Relaxed surfaces of SmGd3Al4O12 (Pm)

Miller indices refer to the conventional cell with roughly a = 5.3 Å, b = 7.5 Å, c = 5.4 Å, beta = 90.1°. A slab's termination, or an adsorbate's site, needn't be the most stable one. Unless it was free, the lattice is the bulk crystal's, which may come from another functional.

A (12-1) slab (16 Al, 12 Gd, 48 O and 4 Sm atoms, net moment 28 μB), relaxed in r2SCAN with the first 32 atoms held:
80
Lattice="7.4597 0 0 0.0648 10.5501 0 0 0 25.6888" pbc="T T F"
O 3.939 5.326 11.138
Gd 0.365 2.794 11.443
Gd 4.03 2.836 11.401
Al 2.038 0.08 11.526
Al 5.767 0.082 11.524
O 0.177 0.462 11.55
Al 5.8 5.348 11.52
Al 2.07 5.351 11.517
O 3.963 10.265 11.499
Gd 0.11 7.866 11.646
Sm 3.788 7.919 11.593
O 0.201 5.375 11.885
O 2.3 3.825 12.631
O 5.602 6.89 12.619
O 1.831 9.099 12.637
O 5.446 1.551 12.684
O 5.529 4.234 13.048
O 2.382 6.504 13.005
O 6.062 9.515 13.047
O 2.248 1.156 13.077
O 0.177 2.682 13.775
Gd 0.268 0.192 14.039
Gd 4.063 0.15 14.081
O 0.201 7.621 14.136
Al 2.038 2.704 14.157
Al 5.767 2.707 14.155
Sm 7.486 5.275 14.231
Al 2.07 7.989 14.161
Al 5.8 7.986 14.164
O 3.939 8.368 14.187
Gd 3.808 5.222 14.283
O 3.898 2.731 14.522
O 2.157 0.995 7.942
O 5.896 4.428 7.902
O 2.202 6.29 7.925
O 5.746 9.676 7.938
O 0.226 7.922 8.575
Gd 0.243 5.452 8.723
Sm 0.106 0.077 8.839
O 0.171 2.481 8.824
Gd 4.015 5.38 8.808
Al 2.076 2.49 8.941
Al 5.826 2.934 8.941
O 3.895 3.008 8.896
Gd 3.913 10.514 8.928
Al 2.032 7.788 8.967
Al 5.886 8.193 8.979
O 3.959 7.996 9.063
O 5.567 1.247 9.896
O 1.777 4.181 9.947
O 5.991 6.504 9.907
O 1.939 9.473 9.889
O 2.259 1.616 10.516
O 6 3.822 10.511
O 1.871 6.874 10.513
O 6.113 9.143 10.484
O 5.96 1.186 15.17
O 1.854 4.224 15.184
O 5.566 6.451 15.17
O 1.785 9.471 15.195
O 6.05 3.875 15.746
O 1.842 1.56 15.779
O 2.27 6.814 15.772
O 5.976 9.134 15.798
O 3.876 0.053 16.61
Al 5.81 0.262 16.715
Al 2.007 5.137 16.746
Al 5.766 5.588 16.746
Gd 3.989 8.093 16.749
Al 2.016 10.411 16.697
O 3.943 5.08 16.803
O 0.207 5.604 16.845
Gd 0.272 7.991 16.843
Sm 3.827 2.684 16.87
Gd 0.134 2.601 16.973
O 0.158 0.133 17.103
O 5.703 7.09 17.738
O 2.14 8.916 17.731
O 5.65 1.745 17.774
O 1.922 3.652 17.795

A (121) slab (16 Al, 12 Gd, 48 O and 4 Sm atoms, net moment 28 μB), relaxed in r2SCAN with the first 32 atoms held:
80
Lattice="7.4695 0 0 -0.0647 10.5433 0 0 0 25.7107" pbc="T T F"
O 3.802 5.117 11.147
Sm 3.72 2.62 11.418
Gd 7.381 2.583 11.455
Al 1.941 5.145 11.536
Al 5.672 5.145 11.536
O 3.779 10.032 11.499
Al 1.905 10.41 11.53
Al 5.644 10.41 11.529
O 0.099 0.256 11.558
Gd 3.962 7.7 11.61
Gd 0.169 7.653 11.657
O 0.077 5.175 11.914
O 2.159 6.687 12.622
O 5.91 8.887 12.646
O 2.283 1.328 12.709
O 5.45 3.631 12.656
O 5.341 6.307 13.002
O 1.683 9.288 13.042
O 5.476 0.964 13.072
O 2.208 4.026 13.058
O 0.099 2.478 13.783
O 0.077 7.393 14.134
Sm -0.047 10.525 14.054
Gd 3.614 10.488 14.091
Al 1.97 2.506 14.172
Al 5.708 2.506 14.172
Gd 0.26 5.061 14.246
Al 1.941 7.771 14.165
Al 5.672 7.771 14.165
O 3.802 8.16 14.194
Gd 3.936 5.015 14.292
O 3.844 2.536 14.55
O 1.869 4.197 7.895
O 5.514 6.093 7.931
O 5.607 0.766 7.953
O 1.971 9.481 7.959
O 0.049 7.704 8.579
Sm 0.033 5.23 8.728
O 0.109 2.265 8.83
Gd 3.723 5.166 8.818
Al 5.677 2.264 8.947
Al 1.918 2.715 8.948
O 3.857 2.784 8.905
Gd 3.829 10.298 8.939
Gd 0.105 10.41 8.85
Al 5.707 7.582 8.979
Al 1.845 7.987 8.993
O 3.776 7.805 9.09
O 2.175 1.04 9.914
O 1.748 6.297 9.919
O 5.821 9.263 9.894
O 5.965 3.961 9.974
O 5.496 1.394 10.517
O 1.727 3.624 10.511
O 5.872 6.664 10.523
O 1.602 8.937 10.489
O 1.794 0.992 15.189
O 5.909 4.027 15.185
O 2.168 6.242 15.179
O 5.949 9.242 15.221
O 1.667 3.678 15.744
O 5.9 1.354 15.784
O 5.473 6.598 15.779
O 1.754 8.932 15.8
O 3.802 10.392 16.634
Al 1.941 0.072 16.729
Al 5.733 4.922 16.748
Al 5.736 10.204 16.715
O 3.793 4.858 16.801
Al 1.962 5.369 16.751
Sm 3.754 7.884 16.762
Gd 3.92 2.478 16.88
O 0.06 5.386 16.858
Gd 0.005 7.773 16.854
Gd 0.142 2.401 16.98
O 0.065 10.498 17.108
O 2.113 1.57 17.772
O 5.801 3.431 17.79
O 2.015 6.862 17.754
O 5.634 8.718 17.761

A (021) slab (16 Al, 12 Gd, 48 O and 4 Sm atoms, net moment 28 μB), relaxed in r2SCAN with the first 28 atoms held:
80
Lattice="5.2553 0 0 -0.0138 12.9585 0 0 0 27.3897" pbc="T T F"
O 2.315 0.244 11.462
Gd 0.086 6.824 11.533
O 3.8 10.999 11.835
O 1.181 4.817 12.044
O 3.807 4.185 12.311
O 1.174 10.962 12.52
Gd 2.719 2.181 12.824
Al 2.671 5.588 12.936
O 4.909 8.767 12.899
Al 2.664 12.062 12.944
O 0.43 2.394 12.974
Gd 2.623 8.989 13.055
O 4.156 0.207 13.38
O 1.525 6.984 13.564
O 4.149 6.373 13.826
O 1.532 0.167 14.044
Sm -0.001 4.363 14.357
O 3.049 10.924 14.415
Al 0.044 1.274 14.469
O 2.308 4.581 14.51
Al 0.037 7.759 14.461
Gd 0.079 11.161 14.582
O 3.807 2.377 14.884
O 1.174 9.154 15.092
O 3.8 8.523 15.359
O 1.181 2.34 15.568
O 4.916 0.146 15.947
Gd 2.712 6.518 15.872
O 4.856 10.865 7.475
O 0.802 4.441 7.688
Sm 0.069 8.902 8.276
Gd 0.037 2.574 8.48
O 3.108 2.602 8.522
O 2.292 9.038 8.51
Al 0.035 5.653 8.625
O 3.969 6.785 8.605
Al -0.002 12.124 8.555
O 1.156 0.486 8.837
O 3.813 12.839 9.286
O 1.289 6.605 9.419
Al 2.673 1.289 9.747
Al 2.735 7.731 9.779
Gd 2.735 10.803 9.825
Gd 2.57 4.527 9.875
O 4.837 4.506 9.938
O 0.476 11.052 9.96
O 4.21 8.878 10.292
O 1.427 2.619 10.497
O 4.114 2.046 10.844
O 1.544 8.786 11.026
O 3.098 6.59 11.305
Sm 0.015 0.11 11.363
Al 0.008 3.428 11.442
Al 0.062 9.898 11.451
Gd 2.642 0.28 16.035
Al 2.698 3.435 15.957
Al 2.627 9.918 15.956
O 0.463 6.729 16.085
O 4.16 4.555 16.402
O 1.483 11.314 16.546
O 4.044 10.736 16.903
O 1.574 4.448 17.124
O 3.123 2.269 17.421
O 2.218 8.838 17.465
Sm 5.181 8.805 17.538
Gd 0.12 2.535 17.595
Al 0.094 5.598 17.628
Al 0.032 12.063 17.65
O 3.905 6.728 17.988
O 1.2 0.505 18.106
O 3.772 12.864 18.587
Al 2.637 1.226 18.832
O 1.33 6.559 18.789
Al 2.656 7.687 18.781
O 4.888 4.304 18.905
O 0.481 10.762 18.882
Gd 2.66 10.778 18.92
Gd 2.704 4.449 19.106
O 3.439 8.901 19.705
O 2.206 2.514 19.872

A (12-1) slab (24 Al, 18 Gd, 72 O and 6 Sm atoms, net moment 42 μB), relaxed in r2SCAN with the first 48 atoms held:
120
Lattice="7.4597 0 0 0.0648 10.5501 0 0 0 30.9638" pbc="T T F"
O 2.3 3.825 12.631
O 5.602 6.89 12.619
O 1.831 9.099 12.637
O 5.446 1.551 12.684
O 5.529 4.234 13.048
O 2.382 6.504 13.005
O 6.062 9.515 13.047
O 2.248 1.156 13.077
O 0.177 2.682 13.775
Gd 0.268 0.192 14.039
Gd 4.063 0.15 14.081
O 0.201 7.621 14.136
Al 2.038 2.704 14.157
Al 5.767 2.707 14.155
Sm 7.486 5.275 14.231
Al 2.07 7.989 14.161
Al 5.8 7.986 14.164
O 3.939 8.368 14.187
Gd 3.808 5.222 14.283
O 3.898 2.731 14.522
O 5.997 1.181 15.269
O 1.84 4.246 15.257
O 5.529 6.455 15.274
O 1.749 9.457 15.321
O 6.08 3.86 15.643
O 1.767 1.59 15.686
O 2.3 6.871 15.684
O 6.011 9.062 15.715
O 3.874 0.038 16.413
Gd 0.365 8.056 16.718
Gd 4.03 8.098 16.676
Al 2.005 0.063 16.792
Al 5.735 0.06 16.795
O 3.898 4.977 16.774
Al 2.038 5.342 16.802
Al 5.767 5.345 16.799
O 0.177 5.724 16.825
Gd 0.045 2.578 16.921
Sm 3.724 2.631 16.868
O 0.136 0.087 17.16
O 5.538 1.602 17.894
O 1.767 3.811 17.912
O 2.3 9.087 17.906
O 5.446 6.813 17.959
O 2.317 1.216 18.28
O 5.997 4.227 18.322
O 5.529 9.496 18.323
O 2.248 6.418 18.352
O 2.14 0.993 7.936
O 5.884 4.427 7.912
O 2.18 6.277 7.932
O 5.747 9.678 7.937
O 0.215 7.919 8.598
Sm 0.106 0.078 8.837
O 0.161 2.482 8.824
Gd 0.223 5.445 8.756
Gd 3.992 5.361 8.812
Al 2.064 2.488 8.94
Al 5.818 2.931 8.949
O 3.888 2.986 8.893
Gd 3.909 10.524 8.912
Al 2.025 7.78 8.966
O 3.945 8.006 9.04
Al 5.873 8.191 8.974
O 5.567 1.239 9.894
O 1.78 4.172 9.945
O 5.946 6.506 9.906
O 1.939 9.469 9.891
O 2.242 1.611 10.513
O 5.986 3.814 10.519
O 1.888 6.88 10.52
O 6.075 9.123 10.495
O 3.926 5.3 11.144
Gd 0.36 2.787 11.448
Gd 4.01 2.812 11.42
Al 2.036 0.059 11.51
Al 5.77 0.094 11.502
O 0.171 0.437 11.509
Al 2.076 5.344 11.526
Al 5.771 5.36 11.523
O 3.956 10.295 11.477
Sm 3.821 7.943 11.551
Gd 0.119 7.878 11.657
O 0.192 5.381 11.84
O 0.185 7.94 19.101
Gd 0.257 5.442 19.303
O 0.139 2.355 19.445
Gd 4.026 5.384 19.402
Al 2.067 7.956 19.435
Al 5.76 7.974 19.425
Al 2 2.685 19.457
Al 5.738 2.721 19.454
O 3.882 3.05 19.476
Gd 3.825 10.511 19.545
Sm 7.489 10.542 19.505
O 3.912 8.019 19.803
O 5.942 6.441 20.441
O 5.516 1.169 20.451
O 1.762 4.205 20.456
O 1.867 9.495 20.455
O 2.204 1.534 21.045
O 6.047 9.148 21.03
O 5.91 3.848 21.071
O 1.887 6.82 21.059
O 3.89 5.304 21.909
Al 5.712 0.301 22.025
Gd 3.929 2.793 22.039
Al 1.964 5.124 21.976
Al 5.816 5.53 21.993
Al 2.015 10.401 22.018
O 0.153 0.319 22.123
Gd 0.206 2.701 22.122
Sm 3.849 7.965 22.149
O 3.947 10.366 22.087
Gd 0.152 7.868 22.219
O 0.168 5.396 22.355
O 5.654 1.804 23.02
O 2.074 3.625 23.005
O 5.673 7.016 23.046
O 1.931 8.916 23.064

A (121) slab (24 Al, 18 Gd, 72 O and 6 Sm atoms, net moment 42 μB), relaxed in r2SCAN with the first 48 atoms held:
120
Lattice="7.4695 0 0 -0.0647 10.5433 0 0 0 30.9824" pbc="T T F"
O 2.159 6.687 12.622
O 5.91 8.887 12.646
O 2.283 1.328 12.709
O 5.45 3.631 12.656
O 5.341 6.307 13.002
O 1.683 9.288 13.042
O 5.476 0.964 13.072
O 2.208 4.026 13.058
O 0.099 2.478 13.783
O 0.077 7.393 14.134
Sm -0.047 10.525 14.054
Gd 3.614 10.488 14.091
Al 1.97 2.506 14.172
Al 5.708 2.506 14.172
Gd 0.26 5.061 14.246
Al 1.941 7.771 14.165
Al 5.672 7.771 14.165
O 3.802 8.16 14.194
Gd 3.936 5.015 14.292
O 3.844 2.536 14.55
O 1.747 0.993 15.292
O 5.926 4.048 15.258
O 2.208 6.248 15.282
O 5.986 9.233 15.345
O 1.638 3.668 15.637
O 5.975 1.388 15.694
O 5.45 6.649 15.677
O 1.709 8.869 15.708
O 3.802 10.382 16.419
Gd 7.381 7.849 16.727
Sm 3.72 7.886 16.69
O 3.844 4.754 16.77
Al 1.97 5.132 16.801
Al 5.708 5.133 16.801
O 0.099 5.521 16.83
Al 1.941 10.411 16.807
Al 5.672 10.41 16.808
Gd 0.234 2.376 16.928
Gd 4.027 2.422 16.882
O 0.077 10.441 17.186
O 2.223 1.409 17.894
O 5.975 3.609 17.918
O 5.45 8.897 17.928
O 2.283 6.594 17.981
O 5.406 1.029 18.273
O 1.747 4.011 18.313
O 5.476 6.23 18.344
O 2.208 9.292 18.329
O 5.622 0.762 7.947
O 1.883 4.194 7.902
O 5.536 6.08 7.936
O 1.969 9.482 7.958
O 0.06 7.697 8.599
O 0.118 2.269 8.824
Gd 3.746 5.145 8.822
Sm 0.054 5.22 8.756
Gd 0.105 10.414 8.844
Al 5.688 2.262 8.946
O 3.863 2.756 8.902
Gd 3.833 10.307 8.924
Al 1.926 2.711 8.954
Al 5.715 7.574 8.976
Al 1.856 7.985 8.988
O 3.791 7.819 9.068
O 2.167 1.032 9.913
O 1.795 6.297 9.913
O 5.826 9.259 9.896
O 5.959 3.951 9.97
O 5.518 1.389 10.514
O 1.74 3.615 10.516
O 5.85 6.67 10.528
O 1.638 8.916 10.5
O 3.814 5.088 11.153
Sm 3.74 2.594 11.433
O 0.105 0.233 11.536
Gd 7.388 2.578 11.46
Al 5.665 5.139 11.541
Al 1.971 5.155 11.534
O 3.785 10.065 11.473
Al 1.898 10.423 11.509
Al 5.648 10.387 11.513
Gd 3.927 7.727 11.566
Gd 0.157 7.663 11.665
O 0.086 5.182 11.867
O 0.092 7.734 19.11
Sm 0.028 5.24 19.317
O 0.135 2.136 19.44
Al 2.002 2.515 19.45
Gd 3.718 5.18 19.406
Al 1.98 7.777 19.437
Al 5.676 7.76 19.442
Al 5.742 2.481 19.459
O 3.857 2.848 19.491
Gd 0.256 10.33 19.512
Gd 3.915 10.308 19.547
O 3.831 7.835 19.815
O 5.896 9.301 20.449
O 2.212 0.969 20.454
O 5.973 3.989 20.478
O 1.821 6.25 20.453
O 1.675 8.952 21.02
O 5.541 1.329 21.051
O 1.815 3.657 21.07
O 5.849 6.618 21.057
O 3.852 5.1 21.928
Al 2.016 0.091 22.024
Sm 3.813 2.596 22.049
Al 5.788 4.928 21.99
Al 1.932 5.346 22.001
Al 5.723 10.191 22.012
O 0.115 0.104 22.131
Gd 0.071 2.49 22.128
Gd 3.894 7.763 22.147
O 3.787 10.149 22.077
Gd 0.12 7.677 22.217
O 0.116 5.229 22.351
O 2.062 1.585 23.032
O 5.702 3.438 23.031
O 2.088 6.847 23.037
O 5.786 8.697 23.052
